Relaxed point defects in KY2CuTeSe3 (Cmcm)

Each is one defect in a periodic cell, named by the atoms that it adds and removes. Nearby atoms may have rearranged, and its site needn't be the most stable one. Unless it was free, the lattice is the bulk crystal's, which may come from another functional.

One Te vacancy (Cu10K10Se30Te9Y20), relaxed in r2SCAN+rVV10:
79
Lattice="-10.4493 -7.154 0 10.4493 -7.154 0 0 -14.3081 14.269" pbc="T T T"
Te -6.294 -7.154 0
Te -2.085 -7.154 0
Te 2.085 -7.154 0
Te 6.294 -7.154 0
Y -8.353 -9.214 0.958
Y -4.178 -9.215 0.961
Y 0 -9.223 0.978
Y 4.178 -9.215 0.961
Y 8.353 -9.214 0.958
Se -6.284 -10.987 1.63
Se -2.082 -11.025 1.641
Se 2.082 -11.025 1.641
Se 6.284 -10.987 1.63
Se 0 -3.816 1.615
Cu 0 -16.603 3.545
Se -2.087 -15.3 3.549
Se 2.087 -15.3 3.549
K -4.187 -12.815 3.566
K 0 -12.801 3.613
K 4.187 -12.815 3.566
Cu -6.278 -9.47 3.565
Cu -2.089 -9.494 3.568
Cu 2.089 -9.494 3.568
Cu 6.278 -9.47 3.565
Se -4.176 -8.175 3.566
Se 0 -8.179 3.577
Se 4.176 -8.175 3.566
K -2.086 -5.671 3.559
K 2.086 -5.671 3.559
Se 0 -18.15 5.476
Se -6.272 -11.001 5.49
Se -2.091 -11.007 5.51
Se 2.091 -11.007 5.51
Se 6.272 -11.001 5.49
Y -2.089 -16.367 6.153
Y 2.089 -16.367 6.153
Y -4.18 -9.219 6.17
Y 0 -9.223 6.183
Y 4.18 -9.219 6.17
Te -8.358 -14.308 7.134
Te -4.179 -14.308 7.134
Te 0 -14.308 7.134
Te 4.179 -14.308 7.134
Te 8.358 -14.308 7.134
Y -4.18 -19.397 8.099
Y 0 -19.393 8.086
Y 4.18 -19.397 8.099
Y -2.089 -12.25 8.116
Y 2.089 -12.25 8.116
Se -6.272 -17.615 8.779
Se -2.091 -17.609 8.759
Se 2.091 -17.609 8.759
Se 6.272 -17.615 8.779
Se 0 -10.467 8.793
K -2.086 -22.946 10.71
K 2.086 -22.946 10.71
Se -4.176 -20.441 10.703
Se 0 -20.437 10.692
Se 4.176 -20.441 10.703
Cu -6.278 -19.147 10.704
Cu -2.089 -19.123 10.701
Cu 2.089 -19.123 10.701
Cu 6.278 -19.147 10.704
K -4.187 -15.801 10.703
K 0 -15.816 10.656
K 4.187 -15.801 10.703
Se -2.087 -13.316 10.72
Se 2.087 -13.316 10.72
Cu 0 -12.014 10.724
Se -6.284 -17.629 12.639
Se -2.082 -17.592 12.628
Se 2.082 -17.592 12.628
Se 6.284 -17.629 12.639
Se 0 -24.8 12.654
Y -8.353 -19.403 13.311
Y -4.178 -19.401 13.308
Y 0 -19.393 13.291
Y 4.178 -19.401 13.308
Y 8.353 -19.403 13.311
